Relaxed surfaces of GaAsTh2 (I41/amd)

Miller indices refer to the conventional cell with roughly a = 6.1 Å, c = 12.1 Å. A slab's termination, or an adsorbate's site, needn't be the most stable one. Unless it was free, the lattice is the bulk crystal's, which may come from another functional.

A (001) slab (6 As, 6 Ga and 12 Th atoms), relaxed in r2SCAN+rVV10:
24
Lattice="6.0315 0 0 0 6.0315 0 0 0 30.851" pbc="T T F"
Ga 0 0 7.791
As 3.016 3.016 7.765
Th 3.016 0 7.976
Th 0 3.016 7.957
Th 0 0 10.877
As 3.016 0 10.879
Ga 0 3.016 10.901
Th 3.016 3.016 10.854
As 0 0 13.892
Th 3.016 0 13.886
Th 0 3.016 13.94
Ga 3.016 3.016 13.893
Th 0 0 16.911
Ga 3.016 0 16.958
As 0 3.016 16.959
Th 3.016 3.016 16.965
Ga 0 0 19.95
Th 3.016 0 19.997
Th 0 3.016 19.974
As 3.016 3.016 19.972
Th 0 0 22.894
Th 3.016 3.016 22.875
As 3.016 0 23.086
Ga 0 3.016 23.06

A (100) slab (8 As, 8 Ga and 16 Th atoms), relaxed in r2SCAN+rVV10:
32
Lattice="6.0315 0 0 0 12.1456 0 0 0 24.6672" pbc="T T F"
Ga 0 0.004 7.72
Ga 3.016 3.033 7.72
As 0 6.081 7.707
As 3.016 9.101 7.707
Th 0 3.107 7.912
Th 3.016 12.075 7.912
Th 3.016 6.122 7.987
Th 0 9.06 7.987
As 3.016 0.003 10.821
As 0 3.033 10.821
Th 3.016 3.041 10.769
Th 0 6.063 10.841
Th 3.016 9.119 10.841
Th 0 12.141 10.769
Ga 3.016 6.083 10.895
Ga 0 9.099 10.895
Ga 0 0.01 13.772
Th 0 3.046 13.826
Ga 3.016 3.026 13.772
As 0 6.076 13.846
As 3.016 9.106 13.846
Th 3.016 12.136 13.826
Th 3.016 6.068 13.898
Th 0 9.114 13.898
Th 0 0.049 16.68
Th 3.016 2.987 16.68
Th 0 6.002 16.755
Th 3.016 9.18 16.755
Ga 3.016 6.077 16.947
Ga 0 9.105 16.947
As 3.016 0.009 16.96
As 0 3.028 16.96
